Relaxed surfaces of N2Ti3Ga2 (P-3m1)

Miller indices refer to the conventional cell with roughly a = 3.0 Å, c = 23.0 Å. A slab's termination, or an adsorbate's site, needn't be the most stable one. Unless it was free, the lattice is the bulk crystal's, which may come from another functional.

A (0001) slab (4 Ga, 4 N and 6 Ti atoms), relaxed in r2SCAN with the first 8 atoms held:
14
Lattice="2.9933 0 0 -1.4967 2.5923 0 0 0 35.2577" pbc="T T F"
Ti 1.497 0.864 11.841
N 0 0 13.093
Ti 0 1.728 14.344
N 1.497 0.864 15.559
Ti 0 0 16.687
Ga 0 1.728 18.835
Ga 0 1.728 21.3
Ti 1.497 0.864 23.445
Ga 1.497 0.864 7.31
Ti 0 0 9.488
N 0 1.728 10.638
N 0 0 24.585
Ti 0 1.728 25.769
Ga 1.497 0.864 27.925

A (01-14) slab (20 Ga, 20 N and 30 Ti atoms), relaxed in r2SCAN:
70
Lattice="2.9933 0 0 0 25.25 0 0 0 25.93" pbc="T T F"
Ti 0 17.797 7.536
Ga 1.497 15.504 7.587
N 1.497 19.119 7.675
Ga 1.497 5.743 8.101
Ti 0 8.05 8.052
N 1.497 9.414 8.14
Ti 0 20.557 8.149
N 1.497 22.013 8.274
Ga 1.497 13.115 8.405
Ti 0 10.749 8.561
Ti 0 23.418 8.673
N 1.497 24.904 8.712
Ga 1.497 3.332 8.836
Ti 0 0.974 9.076
Ti 1.497 18.731 9.791
Ga 0 16.46 9.915
N 0 20.138 10.123
Ti 1.497 9.067 10.292
Ga 0 6.776 10.434
Ti 1.497 21.582 10.419
N 0 10.488 10.602
N 0 23.079 10.631
Ga 0 14.15 10.723
Ti 1.497 11.894 10.921
Ti 1.497 24.601 10.886
N 0 0.795 11.118
Ga 0 4.444 11.195
Ti 1.497 2.18 11.395
Ga 1.497 17.519 12.217
Ti 0 19.836 12.153
N 1.497 21.207 12.498
Ga 1.497 7.828 12.713
Ti 0 10.153 12.654
Ti 0 22.696 12.73
N 1.497 11.56 12.965
N 1.497 24.185 12.965
Ti 0 0.425 13.2
Ga 1.497 15.293 13.217
Ti 0 12.968 13.276
N 1.497 1.914 13.432
Ga 1.497 5.602 13.713
Ti 0 3.285 13.777
Ti 1.497 20.941 14.535
Ga 0 18.677 14.735
N 0 22.326 14.811
Ti 1.497 11.227 15.009
Ti 1.497 23.77 15.044
Ga 0 8.971 15.207
N 0 0.042 15.299
N 0 12.633 15.328
Ti 1.497 1.539 15.511
Ga 0 16.345 15.496
Ti 1.497 14.054 15.638
N 0 2.982 15.807
Ga 0 6.661 16.015
Ti 1.497 4.39 16.139
Ti 0 22.147 16.854
Ga 1.497 19.789 17.094
N 1.497 23.467 17.218
Ti 0 24.953 17.257
Ti 0 12.372 17.369
Ga 1.497 10.006 17.525
N 1.497 1.108 17.656
Ti 0 2.564 17.78
N 1.497 13.707 17.79
Ga 1.497 17.377 17.829
Ti 0 15.071 17.878
N 1.497 4.002 18.255
Ga 1.497 7.617 18.343
Ti 0 5.324 18.394

A (01-16) slab (20 Ga, 20 N and 30 Ti atoms), relaxed in r2SCAN:
70
Lattice="2.9933 0 0 0 27.7842 0 0 0 24.1269" pbc="T T F"
Ga 1.497 2.11 7.388
Ga 0 13.168 7.447
N 0 9.537 7.68
N 1.497 20.441 7.734
Ti 1.497 8.182 7.79
Ti 0 19.117 7.805
N 1.497 23.377 7.835
N 1.497 26.289 7.773
Ti 1.497 10.94 7.853
Ti 0 27.671 7.871
Ti 0 21.925 7.964
Ti 0 24.823 7.983
Ga 0 5.949 8.162
Ga 1.497 16.889 8.193
Ga 0 3.683 9.218
Ga 1.497 14.641 9.303
N 0 0.047 9.923
Ti 0 9.538 9.854
N 1.497 10.976 9.928
Ti 1.497 20.413 9.89
Ti 1.497 1.459 9.976
Ti 0 12.407 10.019
N 0 21.849 9.989
Ti 1.497 23.317 10.028
N 0 24.834 9.964
Ti 1.497 26.379 9.952
Ga 1.497 7.294 10.325
Ga 0 18.181 10.352
Ga 1.497 5.243 11.635
Ga 0 16.137 11.668
Ti 0 0.061 12.038
N 1.497 1.566 12.003
Ti 1.497 10.993 12.02
Ti 0 2.988 12.069
N 0 12.441 12.063
Ti 1.497 13.888 12.107
Ti 0 21.894 12.058
N 1.497 23.316 12.124
Ti 0 24.821 12.089
N 1.497 26.333 12.063
Ga 0 8.745 12.459
Ga 1.497 19.639 12.492
Ga 0 6.701 13.775
Ga 1.497 17.588 13.802
Ti 1.497 1.565 14.099
N 0 3.033 14.138
Ti 0 12.475 14.108
N 0 0.048 14.163
Ti 1.497 4.469 14.237
N 1.497 13.906 14.199
Ti 1.497 23.422 14.151
N 0 24.835 14.204
Ti 1.497 26.287 14.175
Ti 0 15.344 14.273
Ga 1.497 10.241 14.824
Ga 0 21.198 14.909
Ga 1.497 7.993 15.934
Ga 0 18.932 15.965
Ti 0 0.058 16.144
Ti 0 2.957 16.163
N 1.497 1.505 16.292
Ti 0 5.765 16.322
Ti 1.497 13.942 16.274
Ti 1.497 16.7 16.337
Ti 0 24.995 16.256
N 1.497 4.441 16.393
N 0 15.344 16.447
N 1.497 26.377 16.354
Ga 0 11.714 16.68
Ga 1.497 22.772 16.739

A (01-13) slab (20 Ga, 20 N and 30 Ti atoms), relaxed in r2SCAN with the first 28 atoms held:
70
Lattice="2.9933 0 0 -1.4967 24.3007 0 0 0 27.6363" pbc="T T F"
Ti 1.497 1.462 11.661
Ga 0 8.882 11.891
Ti 1.497 11.19 12.023
N 0 2.89 12.091
Ga 0 18.583 12.262
Ti 1.497 20.896 12.393
Ti 1.497 4.235 12.549
N 0 12.565 12.471
Ga 0 6.547 12.68
Ti 1.497 13.94 12.918
N 0 22.24 12.851
Ga 0 16.248 13.051
Ti 1.497 23.668 13.281
N 1.497 0.83 13.699
Ti 0 2.292 14.117
Ga 1.497 9.712 14.347
N 1.497 3.72 14.547
Ti 0 12.02 14.479
Ga 1.497 19.413 14.718
Ti 0 21.725 14.849
N 1.497 13.395 14.927
Ti 0 5.064 15.005
Ga 1.497 7.376 15.135
N 1.497 23.07 15.307
Ti 0 14.77 15.374
Ga 1.497 17.078 15.507
Ti 1.497 0.197 15.737
N 0 1.659 16.155
Ga 0 17.311 7.301
Ti 1.497 19.501 7.51
N 0 20.77 7.84
Ga 0 15.151 8.544
Ti 1.497 22.104 8.5
N 0 23.532 8.785
Ti 0 0.575 9.339
Ga 1.497 8.113 9.538
N 1.497 2.048 9.556
Ti 0 10.397 9.683
Ga 1.497 17.731 9.73
N 1.497 11.735 9.944
Ti 0 20.039 9.893
Ti 0 3.306 10.088
Ga 1.497 5.67 10.139
Ti 0 13.07 10.419
N 1.497 21.42 10.397
Ga 1.497 15.421 10.774
Ti 0 22.837 10.858
N 1.497 24.293 11.243
Ti 1.497 3.129 16.545
Ga 0 10.572 16.89
Ti 1.497 12.845 16.922
N 0 4.54 16.989
Ga 0 20.362 17.265
Ti 1.497 22.681 17.321
N 0 14.217 17.371
Ti 1.497 5.918 17.45
Ga 0 8.199 17.529
Ti 1.497 15.625 17.832
Ga 0 17.961 17.88
N 0 23.948 17.85
Ti 0 1.116 18.069
N 1.497 2.479 18.623
Ti 0 3.926 18.903
Ga 1.497 11.359 19.291
Ti 0 13.723 19.372
N 1.497 5.309 19.515
Ti 0 6.62 19.776
Ga 1.497 8.907 19.921
N 1.497 15.006 19.94
Ti 0 16.315 20.074
